Relaxed structures: Fm-3m Pb(100) on P4/nmm AgLaOS(001)

5 cells of Pb(100) on 4 of AgLaOS(001), with [031] along [100]; the film is strained by +3.3% and +3.3% in the plane and −5.5% along its normal. The learned potential PET-MAD placed the film on the substrate, for up to three pairs of terminations. DFT then relaxed up to 6 Å on each side of the interface, with the rest of the substrate held and the rest of the film rigid, and the same atoms of each slab alone.

The interface (Ag16La16O16Pb25S16), relaxed in r2SCAN+rVV10:
89
Lattice="8.1043 0 0 0 8.1043 0 0 0 43.2" pbc="T T F"
Ag 0.002 4.048 7.293
Ag 4.054 4.048 7.293
Ag 0.002 8.1 7.293
Ag 4.054 8.1 7.293
S 4.042 2.021 8.497
S 8.094 2.021 8.497
S 4.042 6.073 8.497
S 8.094 6.073 8.497
La 2.024 0 10.146
La 6.076 0 10.146
La 2.024 4.052 10.146
La 6.076 4.052 10.146
O 4.051 4.051 11.336
O 8.103 4.051 11.336
O 4.051 8.103 11.336
O 8.103 8.103 11.336
O 2.026 2.026 11.362
O 6.078 2.026 11.362
O 2.026 6.078 11.362
O 6.078 6.078 11.362
La 0 2.026 12.592
La 4.052 2.026 12.592
La 0 6.078 12.592
La 4.052 6.078 12.592
S 2.026 0 14.127
S 6.078 0 14.127
S 2.026 4.052 14.127
S 6.078 4.052 14.127
Ag 0 0 15.865
Ag 4.052 0 15.865
Ag 2.026 2.026 15.865
Ag 6.078 2.026 15.865
Ag 0 4.052 15.865
Ag 4.052 4.052 15.865
Ag 2.026 6.078 15.865
Ag 6.078 6.078 15.865
S 0 2.026 17.603
S 4.052 2.026 17.603
S 0 6.078 17.603
S 4.052 6.078 17.603
La 2.026 0 19.138
La 6.078 0 19.138
La 2.026 4.052 19.138
La 6.078 4.052 19.138
O 4.052 0 20.334
O 4.052 4.052 20.34
O 0 0 20.403
O 2.013 2.019 20.385
O 6.085 2.036 20.377
O 0 4.053 20.38
O 2.019 6.069 20.377
O 6.091 6.086 20.385
La 4.045 2.03 21.576
La 8.094 2.039 21.621
La 0.01 6.066 21.621
La 4.059 6.075 21.576
S 6.009 0.188 23.216
S 2.044 3.957 23.222
S 6.058 4.151 23.222
S 2.097 7.92 23.22
Ag 2.235 1.826 24.606
Ag 5.864 6.286 24.604
Ag 5.505 2.168 24.72
Ag 2.603 5.937 24.722
Pb 4.05 0.003 26.188
Pb 7.804 1.59 26.492
Pb 0.299 6.522 26.492
Pb 2.473 3.734 26.626
Pb 5.63 4.374 26.618
Pb 8.102 4.058 28.774
Pb 1.708 0.714 28.873
Pb 4.8 2.351 28.949
Pb 3.3 5.773 28.947
Pb 6.393 7.406 28.874
Pb 4.051 0.009 31.102
Pb 7.293 1.63 31.102
Pb 2.43 3.25 31.102
Pb 5.672 4.871 31.102
Pb 0.809 6.492 31.102
Pb 1.62 0.815 33.555
Pb 4.862 2.436 33.555
Pb -0.001 4.057 33.555
Pb 3.241 5.678 33.555
Pb 6.483 7.299 33.555
Pb 4.054 0.005 35.815
Pb 7.295 1.626 35.815
Pb 2.433 3.247 35.815
Pb 5.674 4.868 35.815
Pb 0.812 6.489 35.815

The strained slab of Fm-3m Pb(100) alone (Pb25), relaxed in r2SCAN+rVV10:
25
Lattice="8.1043 0 0 0 8.1043 0 0 0 22.4" pbc="T T F"
Pb 4.048 0.019 6.85
Pb 7.29 1.64 6.85
Pb 2.427 3.261 6.85
Pb 5.669 4.882 6.85
Pb 0.806 6.503 6.85
Pb 1.617 0.829 8.914
Pb 4.858 2.45 8.913
Pb 8.1 4.071 8.914
Pb 3.237 5.692 8.914
Pb 6.479 7.313 8.914
Pb 4.048 0.02 11.184
Pb 7.289 1.641 11.184
Pb 2.427 3.262 11.184
Pb 5.668 4.883 11.184
Pb 0.806 6.503 11.184
Pb 1.617 0.827 13.636
Pb 4.859 2.447 13.636
Pb 8.1 4.068 13.636
Pb 3.238 5.689 13.636
Pb 6.479 7.31 13.636
Pb 4.05 0.017 15.896
Pb 7.292 1.637 15.896
Pb 2.429 3.258 15.896
Pb 5.671 4.879 15.896
Pb 0.809 6.5 15.896
